Relaxed structures: Ta3Mo8

In Ta3Mo8, one Ta atom in 9 (site 2 of 2) was replaced by Nb, Hf or W. All runs used one cell of 33 atoms, in which the atoms and the lattice relaxed.

Ta3Mo8 (C2/m), relaxed in PBEsol:
{"group": "C2/m", "cell": {"a": 13.071, "b": 4.475, "c": 6.906, "beta": 120.2}, "sites": [["Mo", "4i", 0.0438, 0.5, 0.7283], ["Mo", "4i", 0.0881, 0, 0.4564], ["Mo", "4i", 0.1363, 0.5, 0.1792], ["Mo", "4i", 0.1832, 0, 0.9058], ["Ta", "2a", 0, 0, 0], ["Ta", "4i", 0.2282, 0.5, 0.6367]]}

Ta3Mo8 (C2/m), relaxed in HSE06:
{"group": "C2/m", "cell": {"a": 13.134, "b": 4.482, "c": 6.939, "beta": 120.39}, "sites": [["Mo", "4i", 0.0431, 0.5, 0.7287], ["Mo", "4i", 0.0873, 0, 0.4568], ["Mo", "4i", 0.1362, 0.5, 0.1782], ["Mo", "4i", 0.1836, 0, 0.9045], ["Ta", "2a", 0, 0, 0], ["Ta", "4i", 0.2289, 0.5, 0.6368]]}

Nb substituting for Ta (site 2 of 2) in Ta3Mo8 (C2/m), 1 in 9, relaxed in r2SCAN:
33
Lattice="3.5004 0 -6.0074 6.5808 -6.7564 0 -6.5808 -6.7564 0" pbc="T T T"
Mo 0.759 -9.012 -5.44
Mo 7.338 -6.756 -5.438
Mo 0.759 -4.501 -5.44
Mo 4.669 -11.262 -4.931
Mo 4.667 -6.756 -4.932
Mo 4.669 -2.25 -4.931
Mo 1.977 -11.261 -4.376
Mo 1.977 -6.756 -4.377
Mo 1.977 -2.252 -4.376
Ta 5.802 -9.01 -3.825
Nb -0.778 -6.756 -3.826
Ta 5.802 -4.503 -3.825
Mo 3.059 -9.008 -3.265
Mo -3.521 -6.756 -3.264
Mo 3.059 -4.505 -3.265
Mo 0.44 -9.007 -2.743
Mo 7.023 -6.756 -2.743
Mo 0.44 -4.506 -2.743
Ta -2.305 -9.012 -2.18
Ta 4.279 -6.756 -2.183
Ta -2.305 -4.501 -2.18
Mo 1.523 -11.261 -1.631
Mo 1.527 -6.756 -1.628
Mo 1.523 -2.252 -1.631
Mo -1.166 -11.261 -1.075
Mo -1.168 -6.756 -1.077
Mo -1.166 -2.251 -1.075
Mo 2.743 -9.008 -0.568
Mo -3.837 -6.756 -0.568
Mo 2.743 -4.505 -0.568
Ta 0 -9.009 -0.001
Ta 6.577 -6.756 -0.003
Ta 0 -4.504 -0.001

Nb substituting for Ta (site 2 of 2) in Ta3Mo8 (C2/m), 1 in 9, relaxed in PBEsol:
33
Lattice="3.4749 0 -5.97 6.535 -6.7111 0.0013 -6.535 -6.7111 -0.0013" pbc="T T T"
Mo 0.756 -8.951 -5.41
Mo 7.289 -6.711 -5.406
Mo 0.756 -4.472 -5.41
Mo 4.635 -11.187 -4.898
Mo 4.633 -6.711 -4.9
Mo 4.635 -2.235 -4.898
Mo 1.959 -11.185 -4.348
Mo 1.958 -6.711 -4.349
Mo 1.959 -2.237 -4.348
Ta 5.765 -8.95 -3.8
Nb -0.769 -6.711 -3.803
Ta 5.765 -4.472 -3.8
Mo 3.039 -8.948 -3.245
Mo -3.494 -6.711 -3.245
Mo 3.039 -4.474 -3.245
Mo 0.434 -8.946 -2.726
Mo 6.971 -6.711 -2.724
Mo 0.434 -4.477 -2.726
Ta -2.293 -8.951 -2.167
Ta 4.245 -6.711 -2.169
Ta -2.293 -4.471 -2.167
Mo 1.516 -11.185 -1.621
Mo 1.519 -6.711 -1.62
Mo 1.516 -2.237 -1.621
Mo -1.158 -11.186 -1.07
Mo -1.159 -6.711 -1.072
Mo -1.158 -2.237 -1.07
Mo 2.72 -8.948 -0.561
Mo -3.814 -6.711 -0.562
Mo 2.72 -4.475 -0.561
Ta 0 -8.948 -0.001
Ta 6.532 -6.711 -0.001
Ta 0 -4.474 -0.001

Nb substituting for Ta (site 2 of 2) in Ta3Mo8 (C2/m), 1 in 9, relaxed in HSE06:
33
Lattice="3.5002 0 -5.9894 6.566 -6.7229 -0.0084 -6.566 -6.7229 0.0084" pbc="T T T"
Mo 0.757 -8.966 -5.416
Mo 7.322 -6.723 -5.422
Mo 0.757 -4.479 -5.416
Mo 4.667 -11.208 -4.922
Mo 4.664 -6.723 -4.924
Mo 4.667 -2.237 -4.922
Mo 1.985 -11.205 -4.363
Mo 1.982 -6.723 -4.364
Mo 1.985 -2.241 -4.363
Ta 5.79 -8.966 -3.819
Nb -0.776 -6.723 -3.811
Ta 5.79 -4.48 -3.819
Mo 3.048 -8.964 -3.255
Mo 3.048 -4.482 -3.255
Mo -3.516 -6.723 -3.246
Mo 0.45 -8.96 -2.736
Mo 7.019 -6.723 -2.744
Mo 0.45 -4.485 -2.736
Ta -2.293 -8.967 -2.168
Ta 4.277 -6.723 -2.18
Ta -2.293 -4.479 -2.168
Mo 1.516 -11.205 -1.625
Mo 1.519 -6.723 -1.624
Mo 1.516 -2.241 -1.625
Mo -1.164 -11.205 -1.065
Mo -1.165 -6.723 -1.069
Mo -1.164 -2.241 -1.065
Mo 2.744 -8.964 -0.575
Mo -3.821 -6.723 -0.564
Mo 2.744 -4.482 -0.575
Ta 0 -8.964 -0.001
Ta 6.562 -6.723 -0.011
Ta 0 -4.482 -0.001

Hf substituting for Ta (site 2 of 2) in Ta3Mo8 (C2/m), 1 in 9, relaxed in r2SCAN:
33
Lattice="3.5091 0 -6.018 6.5943 -6.7603 -0.0017 -6.5943 -6.7603 0.0017" pbc="T T T"
Ta 3.51 -9.018 -6.017
Ta 3.51 -4.503 -6.017
Mo 7.354 -6.76 -5.451
Mo 0.757 -9.022 -5.447
Mo 0.757 -4.499 -5.447
Mo 4.667 -11.244 -4.954
Mo 4.667 -2.277 -4.954
Mo 4.684 -6.76 -4.939
Mo 1.982 -11.27 -4.387
Mo 2.007 -6.76 -4.392
Mo 1.982 -2.251 -4.387
Ta 5.814 -9.01 -3.833
Hf -0.779 -6.76 -3.828
Ta 5.814 -4.511 -3.833
Mo 3.067 -9.01 -3.27
Mo -3.557 -6.76 -3.26
Mo 3.067 -4.51 -3.27
Mo 7.036 -6.76 -2.752
Mo 0.457 -9.035 -2.738
Mo 0.457 -4.486 -2.738
Ta -2.304 -9.021 -2.185
Ta 4.29 -6.76 -2.185
Ta -2.304 -4.499 -2.185
Mo 1.524 -11.259 -1.635
Mo 1.528 -6.76 -1.627
Mo 1.524 -2.261 -1.635
Mo -1.175 -11.271 -1.077
Mo -1.175 -2.25 -1.077
Mo -1.174 -6.76 -1.047
Mo 2.755 -9.008 -0.571
Mo -3.842 -6.76 -0.591
Mo 2.755 -4.512 -0.571
Ta 6.595 -6.76 -0.006

Hf substituting for Ta (site 2 of 2) in Ta3Mo8 (C2/m), 1 in 9, relaxed in PBEsol:
33
Lattice="3.4784 0 -5.976 6.5447 -6.7196 0.003 -6.5447 -6.7196 -0.003" pbc="T T T"
Ta 3.48 -8.963 -5.975
Ta 3.48 -4.476 -5.975
Mo 0.752 -8.967 -5.414
Mo 7.298 -6.72 -5.413
Mo 0.752 -4.472 -5.414
Mo 4.628 -11.178 -4.915
Mo 4.644 -6.72 -4.901
Mo 4.628 -2.261 -4.915
Mo 1.96 -11.202 -4.356
Mo 1.984 -6.72 -4.36
Mo 1.96 -2.237 -4.356
Ta 5.772 -8.956 -3.804
Hf -0.772 -6.72 -3.804
Ta 5.772 -4.483 -3.804
Mo 3.044 -8.956 -3.246
Mo -3.528 -6.72 -3.242
Mo 3.044 -4.483 -3.246
Mo 0.448 -8.979 -2.721
Mo 6.978 -6.72 -2.728
Mo 0.448 -4.46 -2.721
Ta -2.293 -8.966 -2.172
Ta 4.251 -6.72 -2.168
Ta -2.293 -4.473 -2.172
Mo 1.515 -11.192 -1.624
Mo 1.52 -6.72 -1.616
Mo 1.515 -2.247 -1.624
Mo -1.165 -11.203 -1.073
Mo -1.165 -2.236 -1.073
Mo -1.165 -6.72 -1.045
Mo 2.73 -8.955 -0.561
Mo -3.818 -6.72 -0.585
Mo 2.73 -4.485 -0.561
Ta 6.545 -6.72 -0.001

Hf substituting for Ta (site 2 of 2) in Ta3Mo8 (C2/m), 1 in 9, relaxed in HSE06:
33
Lattice="3.517 0 -6.0047 6.5861 -6.7238 -0.0151 -6.5861 -6.7238 0.0151" pbc="T T T"
Ta 3.518 -8.97 -6.004
Ta 3.518 -4.478 -6.004
Mo 0.758 -8.974 -5.424
Mo 7.348 -6.724 -5.443
Mo 0.758 -4.474 -5.424
Mo 4.673 -11.181 -4.953
Mo 4.673 -2.267 -4.953
Mo 4.692 -6.724 -4.937
Mo 1.995 -11.208 -4.378
Mo 2.02 -6.724 -4.383
Mo 1.995 -2.24 -4.378
Ta 5.81 -8.961 -3.833
Hf -0.775 -6.724 -3.813
Ta 5.81 -4.487 -3.833
Mo 3.061 -8.961 -3.263
Mo 3.061 -4.486 -3.263
Mo -3.557 -6.724 -3.239
Mo 7.043 -6.724 -2.758
Mo 0.471 -8.988 -2.731
Mo 0.471 -4.46 -2.731
Ta -2.292 -8.973 -2.172
Ta 4.293 -6.724 -2.186
Ta -2.292 -4.474 -2.172
Mo 1.519 -11.197 -1.632
Mo 1.523 -6.724 -1.622
Mo 1.519 -2.25 -1.632
Mo -1.174 -11.21 -1.067
Mo -1.174 -2.238 -1.067
Mo -1.174 -6.724 -1.034
Mo 2.762 -8.959 -0.581
Mo -3.827 -6.724 -0.587
Mo 2.762 -4.489 -0.581
Ta 6.587 -6.724 -0.02

W substituting for Ta (site 2 of 2) in Ta3Mo8 (C2/m), 1 in 9, relaxed in r2SCAN:
33
Lattice="3.4947 0 -6.0033 6.569 -6.7505 -0.0006 -6.569 -6.7505 0.0006" pbc="T T T"
Ta 3.493 0 -5.999
Mo 0.758 -8.993 -5.436
Mo 7.325 -6.751 -5.434
Mo 0.758 -4.508 -5.436
Mo 4.669 -11.269 -4.92
Mo 4.656 -6.751 -4.932
Mo 4.669 -2.232 -4.92
Mo 1.974 -11.248 -4.371
Mo 1.956 -6.751 -4.366
Mo 1.974 -2.253 -4.371
Ta 5.792 -9.006 -3.822
W -0.777 -6.751 -3.824
Ta 5.792 -4.495 -3.822
Mo 3.053 -9.004 -3.264
Mo -3.493 -6.75 -3.269
Mo 3.053 -4.497 -3.264
Mo 0.43 -8.984 -2.747
Mo 7.011 -6.751 -2.737
Mo 0.43 -4.517 -2.747
Ta -2.299 -8.995 -2.18
Ta 4.272 -6.751 -2.183
Ta -2.299 -4.506 -2.18
Mo 1.524 -11.258 -1.628
Mo 1.52 -6.751 -1.636
Mo 1.524 -2.243 -1.628
Mo -1.161 -11.246 -1.072
Mo -1.163 -6.75 -1.096
Mo -1.161 -2.255 -1.072
Mo 2.734 -9.006 -0.57
Mo -3.832 -6.75 -0.551
Mo 2.734 -4.495 -0.57
Ta -0.002 -8.995 -0.002
Ta -0.002 -4.506 -0.002

W substituting for Ta (site 2 of 2) in Ta3Mo8 (C2/m), 1 in 9, relaxed in PBEsol:
33
Lattice="3.4702 0 -5.965 6.5247 -6.7076 0.0004 -6.5247 -6.7076 -0.0004" pbc="T T T"
Ta -3.055 -6.708 -5.961
Mo 0.755 -8.936 -5.404
Mo 7.277 -6.708 -5.402
Mo 0.755 -4.479 -5.404
Mo 4.636 -11.196 -4.888
Mo 4.623 -6.708 -4.899
Mo 4.636 -2.22 -4.888
Mo 1.956 -11.177 -4.343
Mo 1.939 -6.708 -4.338
Mo 1.956 -2.239 -4.343
Ta 5.757 -8.948 -3.798
W -0.768 -6.708 -3.8
Ta 5.757 -4.467 -3.798
Mo 3.035 -8.947 -3.244
Mo -3.469 -6.708 -3.25
Mo 3.035 -4.468 -3.244
Mo 0.425 -8.928 -2.728
Mo 6.961 -6.708 -2.718
Mo 0.425 -4.487 -2.728
Ta -2.287 -8.937 -2.167
Ta 4.239 -6.708 -2.168
Ta -2.287 -4.478 -2.167
Mo 1.517 -11.186 -1.619
Mo 1.512 -6.708 -1.626
Mo 1.517 -2.229 -1.619
Mo -1.154 -11.175 -1.067
Mo -1.155 -6.708 -1.089
Mo -1.154 -2.24 -1.067
Mo 2.713 -8.948 -0.563
Mo 2.713 -4.467 -0.563
Mo -3.809 -6.708 -0.547
Ta -0.002 -8.939 -0.002
Ta -0.002 -4.477 -0.002

W substituting for Ta (site 2 of 2) in Ta3Mo8 (C2/m), 1 in 9, relaxed in HSE06:
33
Lattice="3.49 0 -5.982 6.5533 -6.7197 -0.0047 -6.5533 -6.7197 0.0047" pbc="T T T"
Ta 3.488 0 -5.978
Mo 0.754 -8.951 -5.411
Mo 7.304 -6.72 -5.413
Mo 0.754 -4.488 -5.411
Mo 4.663 -11.219 -4.906
Mo 4.648 -6.72 -4.919
Mo 4.663 -2.22 -4.906
Mo 1.978 -11.197 -4.356
Mo 1.959 -6.72 -4.351
Mo 1.978 -2.243 -4.356
Ta 5.777 -8.965 -3.812
W -0.775 -6.72 -3.809
Ta 5.777 -4.475 -3.812
Mo 3.04 -8.964 -3.251
Mo -3.489 -6.72 -3.253
Mo 3.04 -4.476 -3.251
Mo 0.438 -8.941 -2.739
Mo 7.004 -6.72 -2.733
Mo 0.438 -4.498 -2.739
Ta -2.289 -8.953 -2.17
Ta 4.267 -6.72 -2.176
Ta -2.289 -4.486 -2.17
Mo 1.515 -11.207 -1.621
Mo 1.511 -6.72 -1.631
Mo 1.515 -2.232 -1.621
Mo -1.159 -11.195 -1.064
Mo -1.16 -6.72 -1.089
Mo -1.159 -2.244 -1.064
Mo 2.734 -8.965 -0.574
Mo 2.734 -4.475 -0.574
Mo -3.817 -6.72 -0.55
Ta -0.003 -8.954 -0.002
Ta -0.003 -4.486 -0.002
